Relaxed crystal structures

LiNiPt2O6 (C2/m), relaxed in r2SCAN+U:
{"group": "C2/m", "cell": {"a": 5.313, "b": 9.024, "c": 5.16, "beta": 111.25}, "sites": [["Li", "2a", 0, 0, 0], ["Ni", "2d", 0, 0.5, 0.5], ["Pt", "4h", 0, 0.1673, 0.5], ["O", "4i", 0.2206, 0, 0.7184], ["O", "8j", 0.2376, 0.3434, 0.6991]]}

Y2NiMnO6 (P21/c), relaxed in r2SCAN+U:
{"group": "P2_1/n", "cell": {"a": 5.225, "b": 5.542, "c": 7.494, "beta": 90.42}, "sites": [["Y", "4e", 0.9813, 0.0707, 0.2511], ["Ni", "2b", 0.5, 0, 0], ["Mn", "2c", 0, 0.5, 0], ["O", "4e", 0.1055, 0.4649, 0.2418], ["O", "4e", 0.7028, 0.3126, 0.0512], ["O", "4e", 0.1827, 0.2084, 0.944]]}

La2NiMnO6 (P21/c), relaxed in r2SCAN+U:
{"group": "P2_1/n", "cell": {"a": 5.51, "b": 5.472, "c": 7.746, "beta": 89.84}, "sites": [["La", "4e", 0.9952, 0.0223, 0.2502], ["Ni", "2b", 0.5, 0, 0], ["Mn", "2c", 0, 0.5, 0], ["O", "4e", 0.0674, 0.4919, 0.2414], ["O", "4e", 0.7349, 0.2818, 0.036], ["O", "4e", 0.2164, 0.2324, 0.9637]]}

Bi2NiMnO6 (C2/c), relaxed in r2SCAN+U:
{"group": "C2/c", "cell": {"a": 9.478, "b": 5.431, "c": 9.583, "beta": 107.79}, "sites": [["Bi", "8f", 0.1324, 0.2207, 0.1248], ["Ni", "4e", 0, 0.2378, 0.75], ["Mn", "4d", 0.25, 0.25, 0.5], ["O", "8f", 0.0912, 0.1937, 0.5818], ["O", "8f", 0.1604, 0.5353, 0.3863], ["O", "8f", 0.3488, 0.5383, 0.1574]]}

NiAc2TcO6 (P21/c), relaxed in r2SCAN+U:
{"group": "P2_1/n", "cell": {"a": 5.723, "b": 5.666, "c": 8.021, "beta": 90.02}, "sites": [["Ac", "4e", 0.9963, 0.0188, 0.2505], ["Ni", "2b", 0.5, 0, 0], ["Tc", "2c", 0, 0.5, 0], ["O", "4e", 0.0637, 0.4928, 0.2468], ["O", "4e", 0.7317, 0.2747, 0.0335], ["O", "4e", 0.2249, 0.2307, 0.9662]]}

Sr2NiOsO6 (I4/m), relaxed in r2SCAN+U:
{"group": "I4/m", "cell": {"a": 5.528, "c": 7.955}, "sites": [["Sr", "4d", 0, 0.5, 0.25], ["Ni", "2a", 0, 0, 0], ["Os", "2b", 0, 0, 0.5], ["O", "4e", 0, 0, 0.2578], ["O", "8h", 0.2923, 0.2234, 0]]}

Ac2NiCoO6 (C2/m), relaxed in r2SCAN+U:
{"group": "C2/m", "cell": {"a": 9.581, "b": 5.528, "c": 5.543, "beta": 125.34}, "sites": [["Ni", "2a", 0, 0, 0], ["Co", "2d", 0, 0.5, 0.5], ["Ac", "4i", 0.25, 0, 0.7502], ["O", "4i", 0.256, 0, 0.277], ["O", "8j", 0.0105, 0.2555, 0.7539]]}

Ac2NiCoO6 (P21/c), relaxed in r2SCAN+U:
{"group": "P2_1/c", "cell": {"a": 5.578, "b": 5.538, "c": 9.666, "beta": 125.06}, "sites": [["Ni", "2a", 0, 0, 0], ["Co", "2d", 0.5, 0, 0.5], ["Ac", "4e", 0.2504, 0.001, 0.7501], ["O", "4e", 0.2118, 0.5003, 0.7476], ["O", "4e", 0.2678, 0.2472, 0.0195], ["O", "4e", 0.2787, 0.7386, 0.0168]]}

La2NiFeO6 (P21/c), relaxed in r2SCAN+U:
{"group": "P2_1/n", "cell": {"a": 5.527, "b": 5.5, "c": 7.785, "beta": 89.98}, "sites": [["La", "4e", 0.9947, 0.0254, 0.2504], ["Ni", "2b", 0.5, 0, 0], ["Fe", "2c", 0, 0.5, 0], ["O", "4e", 0.0687, 0.4907, 0.2472], ["O", "4e", 0.7261, 0.2796, 0.0366], ["O", "4e", 0.2203, 0.2247, 0.963]]}
